Relaxed crystal structures

LaBiO3 (R-3), relaxed in HSE06:
{"group": "R-3", "cell": {"a": 6.322, "c": 15.3}, "sites": [["La", "6c", 0, 0, 0.3685], ["Bi", "6c", 0, 0, 0.1532], ["O", "18f", 0.4285, 0.0537, 0.0894]]}

BiScO3 (R-3), relaxed in r2SCAN:
{"group": "R-3", "cell": {"a": 5.714, "c": 14.603}, "sites": [["Sc", "6c", 0, 0, 0.3538], ["Bi", "6c", 0, 0, 0.1378], ["O", "18f", 0.4152, 0.0296, 0.0822]]}

AcSbO3 (R3c), relaxed in r2SCAN:
{"group": "R3c", "cell": {"a": 6.629, "c": 14.145}, "sites": [["Sb", "6a", 0, 0, 0], ["Ac", "6a", 0, 0, 0.2311], ["O", "18b", -0.0283, 0.2265, 0.0824]]}

SmBiO3 (R-3), relaxed in HSE06:
{"group": "R-3", "cell": {"a": 6.15, "c": 15.038}, "sites": [["Sm", "6c", 0, 0, 0.3641], ["Bi", "6c", 0, 0, 0.1493], ["O", "18f", 0.4249, 0.0484, 0.088]]}

YSbO3 (R-3), relaxed in HSE06:
{"group": "R-3", "cell": {"a": 6.089, "c": 24.346}, "sites": [["Y", "6c", 0, 0, 0.3541], ["Sb", "6c", 0, 0, 0.229], ["O", "18f", 0.5085, 0.0392, 0.0568]]}

TbBiO3 (R-3), relaxed in HSE06:
{"group": "R-3", "cell": {"a": 6.051, "c": 14.907}, "sites": [["Tb", "6c", 0, 0, 0.3618], ["Bi", "6c", 0, 0, 0.1472], ["O", "18f", 0.4228, 0.0448, 0.0869]]}

LuBiO3 (R-3), relaxed in HSE06:
{"group": "R-3", "cell": {"a": 5.936, "c": 14.808}, "sites": [["Lu", "6c", 0, 0, 0.3591], ["Bi", "6c", 0, 0, 0.1447], ["O", "18f", 0.4202, 0.0401, 0.0855]]}

TmBiO3 (R-3), relaxed in HSE06:
{"group": "R-3", "cell": {"a": 5.94, "c": 14.769}, "sites": [["Tm", "6c", 0, 0, 0.3591], ["Bi", "6c", 0, 0, 0.1447], ["O", "18f", 0.4213, 0.0403, 0.0855]]}

TmBiO3 (R-3), relaxed in r2SCAN:
{"group": "R-3", "cell": {"a": 5.941, "c": 14.657}, "sites": [["Tm", "6c", 0, 0, 0.3589], ["Bi", "6c", 0, 0, 0.1412], ["O", "18f", 0.419, 0.0399, 0.0856]]}

TmBiO3 (C2/c), relaxed in HSE06:
{"group": "C2/c", "cell": {"a": 10.3, "b": 6.146, "c": 10.49, "beta": 108.51}, "sites": [["Tm", "4c", 0.25, 0.25, 0], ["Tm", "4e", 0, 0.2475, 0.25], ["Bi", "8f", 0.1378, 0.3409, 0.6381], ["O", "8f", 0.0789, 0.3281, 0.081], ["O", "8f", 0.1483, 0.4671, 0.829], ["O", "8f", 0.1679, 0.0361, 0.364]]}
